Relaxed structures from a DFT study of the reaction HCOOH* + O* → HCOO* + OH* on Mo(110) precovered with 10.7 O per nm²

They can include metastable forms and reference structures, such as a clean host or a free molecule. Learned potentials proposed many of the starting structures, and made any amorphous part.

A slab (Mo64O12), relaxed in rev-vdW-DF2 with the first 32 atoms held:
76
Lattice="10.9074 0 0 -3.6358 10.2836 0 0 0 25" pbc="T T F"
Mo 0 0 6
Mo 2.727 0 6
Mo 5.454 0 6
Mo 8.181 0 6
Mo -0.909 2.571 6
Mo 1.818 2.571 6
Mo 4.545 2.571 6
Mo 7.272 2.571 6
Mo -1.818 5.142 6
Mo 0.909 5.142 6
Mo 3.636 5.142 6
Mo 6.363 5.142 6
Mo -2.727 7.713 6
Mo 0 7.713 6
Mo 2.727 7.713 6
Mo 5.454 7.713 6
Mo 0.909 1.285 8.226
Mo 3.636 1.285 8.226
Mo 6.363 1.285 8.226
Mo 9.089 1.285 8.226
Mo 0 3.856 8.226
Mo 2.727 3.856 8.226
Mo 5.454 3.856 8.226
Mo 8.181 3.856 8.226
Mo -0.909 6.427 8.226
Mo 1.818 6.427 8.226
Mo 4.545 6.427 8.226
Mo 7.272 6.427 8.226
Mo -1.818 8.998 8.226
Mo 0.909 8.998 8.226
Mo 3.636 8.998 8.226
Mo 6.363 8.998 8.226
Mo 7.28 2.544 10.44
Mo 1.833 10.255 10.415
Mo 2.733 0.001 10.476
Mo 1.86 2.548 10.474
Mo 4.579 2.535 10.452
Mo -0.89 2.553 10.462
Mo -1.798 5.131 10.468
Mo 0.943 5.122 10.492
Mo 3.677 5.112 10.491
Mo 6.396 5.106 10.502
Mo -2.72 7.712 10.486
Mo 0.012 7.704 10.481
Mo 2.756 7.703 10.483
Mo 5.48 7.697 10.483
Mo -3.615 10.272 10.462
Mo 4.571 10.27 10.459
Mo 3.742 1.15 12.643
Mo 6.395 1.216 12.646
Mo 9.133 1.274 12.566
Mo 0.143 3.847 12.648
Mo 2.956 3.76 12.735
Mo 5.605 3.776 12.683
Mo 8.391 3.861 12.719
Mo 1.924 6.34 12.729
Mo -0.813 6.384 12.736
Mo 4.649 6.35 12.732
Mo 7.388 6.396 12.736
Mo -1.802 8.932 12.724
Mo 0.933 8.898 12.654
Mo 3.603 8.942 12.676
Mo 0.916 1.28 12.75
Mo 6.332 8.985 12.76
O 2.346 0.349 13.843
O 7.074 2.708 13.806
O 1.47 2.903 13.849
O 10.34 0.408 13.882
O 0.502 5.414 13.893
O 3.25 5.381 13.906
O 5.968 5.367 13.874
O 8.712 5.435 13.935
O -0.443 8.039 13.897
O 2.233 8.018 13.881
O 4.921 8.042 13.893
O 7.672 8.042 13.92
